Relaxed structures: R-3 CrCl3(0001) on P63/mmc WSe2(0001)

1 cell of CrCl3(0001) on 3 of WSe2(0001), with [11-20] along [1-100]; the film is strained by −4.0% and −4.0% in the plane and +4.4% along its normal. The learned potential PET-MAD placed the film on the substrate, for up to three pairs of terminations. DFT then relaxed up to 6 Å on each side of the interface, with the rest of the substrate held and the rest of the film rigid, and the same atoms of each slab alone.

The interface (24 Cl, 8 Cr, 24 Se and 12 W atoms), relaxed in r2SCAN+rVV10:
68
Lattice="0 5.7146 0 -4.949 -2.8573 0 0 0 60.48" pbc="T T F"
Se -4.942 0.946 6.708
Se -1.643 0.946 6.708
Se -3.293 3.803 6.708
W -4.945 -0.959 8.371
W -3.296 1.898 8.371
W -1.646 4.755 8.371
Se -4.945 0.945 10.032
Se -1.646 0.945 10.032
Se -3.295 3.802 10.032
Se -1.65 -0.952 13.348
Se -3.299 1.905 13.348
Se 0 1.905 13.348
W -3.299 -1.905 15.014
W -1.65 0.952 15.014
W 0 3.81 15.014
Se -1.65 -0.952 16.68
Se -3.299 1.905 16.68
Se 0 1.905 16.68
Se -3.299 -1.905 19.889
Se -1.65 0.952 19.889
Se 0 3.81 19.889
W -1.65 -0.952 21.556
W -3.299 1.905 21.556
W 0 1.905 21.556
Se -3.299 -1.905 23.222
Se -1.65 0.952 23.222
Se 0 3.81 23.222
Se -3.294 -0.004 26.449
Se -4.944 2.853 26.449
Se -1.645 2.853 26.449
W -4.944 -0.957 28.113
W -3.294 1.9 28.113
W -1.645 4.758 28.113
Se -3.294 -0.005 29.78
Se -4.944 2.853 29.777
Se -1.645 2.853 29.777
Cl -0.054 1.861 33.05
Cl -3.295 1.963 33.051
Cl -1.586 4.721 33.051
Cr -4.944 2.848 34.426
Cr -1.645 2.848 34.424
Cl -1.587 0.979 35.799
Cl -3.293 3.733 35.799
Cl -0.055 3.833 35.799
Cl -4.85 -1.013 38.955
Cl -1.648 -0.854 38.955
Cl -3.387 1.839 38.955
Cr -3.295 -0.009 40.347
Cr -4.944 2.848 40.342
Cl -3.39 -1.863 41.734
Cl -1.642 0.835 41.734
Cl -4.853 1 41.734
Cl -4.947 -0.854 44.94
Cl -3.2 1.844 44.94
Cl -1.737 4.696 44.94
Cr -3.295 -0.009 46.328
Cr -1.645 2.848 46.333
Cl -4.941 0.835 47.72
Cl -1.74 0.995 47.72
Cl -3.203 3.857 47.72
Cl -0.087 1.839 50.926
Cl -3.298 2.003 50.926
Cl -1.55 4.702 50.926
Cr -4.944 2.848 52.318
Cr -1.645 2.848 52.313
Cl -1.553 1 53.705
Cl -3.292 3.693 53.705
Cl -0.09 3.852 53.705

The strained slab of R-3 CrCl3(0001) alone (24 Cl and 8 Cr atoms), relaxed in r2SCAN+rVV10:
32
Lattice="0 5.7146 0 -4.949 -2.8573 0 0 0 34.56" pbc="T T F"
Cl -0.055 1.859 6.94
Cl -3.297 1.964 6.939
Cl -1.584 4.719 6.939
Cr -4.945 2.847 8.316
Cr -1.646 2.848 8.312
Cl -1.588 0.979 9.688
Cl -3.293 3.73 9.69
Cl -0.057 3.833 9.689
Cl -4.85 -1.013 12.898
Cl -1.649 -0.854 12.898
Cl -3.387 1.839 12.898
Cr -3.295 -0.01 14.29
Cr -4.945 2.848 14.285
Cl -3.39 -1.863 15.677
Cl -1.643 0.835 15.677
Cl -4.853 0.999 15.677
Cl -4.948 -0.854 18.883
Cl -3.2 1.844 18.883
Cl -1.738 4.696 18.883
Cr -3.295 -0.01 20.27
Cr -1.646 2.848 20.275
Cl -4.942 0.835 21.662
Cl -1.741 0.994 21.662
Cl -3.203 3.857 21.662
Cl -0.088 1.839 24.869
Cl -3.298 2.003 24.869
Cl -1.551 4.701 24.869
Cr -4.945 2.848 26.261
Cr -1.646 2.848 26.256
Cl -1.554 0.999 27.648
Cl -3.292 3.692 27.648
Cl -0.091 3.851 27.648
